Relaxed crystal structures

LiZr5Ga3 (P63/mcm), relaxed in r2SCAN:
{"group": "P6_3/mcm", "cell": {"a": 8.36, "c": 5.754}, "sites": [["Zr", "4d", "1/3", "2/3", 0], ["Zr", "6g", 0.3145, 0, 0.25], ["Ga", "6g", 0.6515, 0, 0.25], ["Li", "2b", 0, 0, 0]]}

LiHf2Zr3Ga3 (P63/mcm), relaxed in r2SCAN:
{"group": "P6_3/mcm", "cell": {"a": 8.297, "c": 5.76}, "sites": [["Hf", "4d", "1/3", "2/3", 0], ["Zr", "6g", 0.3126, 0, 0.25], ["Ga", "6g", 0.6484, 0, 0.25], ["Li", "2b", 0, 0, 0]]}

LiTi5Ga3 (P63/mcm), relaxed in r2SCAN:
{"group": "P6_3/mcm", "cell": {"a": 7.807, "c": 5.394}, "sites": [["Ti", "4d", "1/3", "2/3", 0], ["Ti", "6g", 0.3221, 0, 0.25], ["Ga", "6g", 0.6557, 0, 0.25], ["Li", "2b", 0, 0, 0]]}

MgZr3Ga2 (Pmma), relaxed in r2SCAN:
{"group": "Pmma", "cell": {"a": 5.794, "b": 4.824, "c": 8.364}, "sites": [["Mg", "2a", 0, 0, 0], ["Zr", "2d", 0, 0.5, 0.5], ["Zr", "2e", 0.25, 0, 0.3261], ["Ga", "2e", 0.25, 0, 0.6597], ["Zr", "2f", 0.25, 0.5, 0.8397], ["Ga", "2f", 0.25, 0.5, 0.1725]]}

LuZr2Ga3 (Cmcm), relaxed in r2SCAN:
{"group": "Cmcm", "cell": {"a": 12.128, "b": 10.278, "c": 3.864}, "sites": [["Lu", "4c", 0, 0.1422, 0.25], ["Zr", "8g", 0.3349, 0.14, 0.25], ["Ga", "4c", 0, 0.4202, 0.25], ["Ga", "8g", 0.3259, 0.4192, 0.25]]}

Lu2Zr3Ga4 (Cmcm), relaxed in r2SCAN:
{"group": "Cmcm", "cell": {"a": 14.606, "b": 8.588, "c": 5.857}, "sites": [["Zr", "8e", 0.339, 0, 0], ["Zr", "4c", 0, 0.2728, 0.25], ["Lu", "8g", 0.1415, 0.8537, 0.25], ["Ga", "4c", 0, 0.6171, 0.25], ["Ga", "8g", 0.1877, 0.1853, 0.25], ["Ga", "4a", 0, 0, 0]]}

LiZr5Ga3 (R-3c), relaxed in r2SCAN:
{"group": "R-3c", "cell": {"a": 8.332, "c": 17.387}, "sites": [["Li", "6b", 0, 0, 0], ["Zr", "12c", 0, 0, 0.1717], ["Zr", "18e", 0.3446, 0, 0.25], ["Ga", "18e", 0.6762, 0, 0.25]]}

LuZr2Ga3 (Cmcm), relaxed in r2SCAN:
{"group": "Cmcm", "cell": {"a": 4.051, "b": 30.945, "c": 3.843}, "sites": [["Lu", "4c", 0, 0.0489, 0.25], ["Zr", "4c", 0, 0.3778, 0.25], ["Zr", "4c", 0, 0.7134, 0.25], ["Ga", "4c", 0, 0.473, 0.25], ["Ga", "4c", 0, 0.1416, 0.25], ["Ga", "4c", 0, 0.8047, 0.25]]}
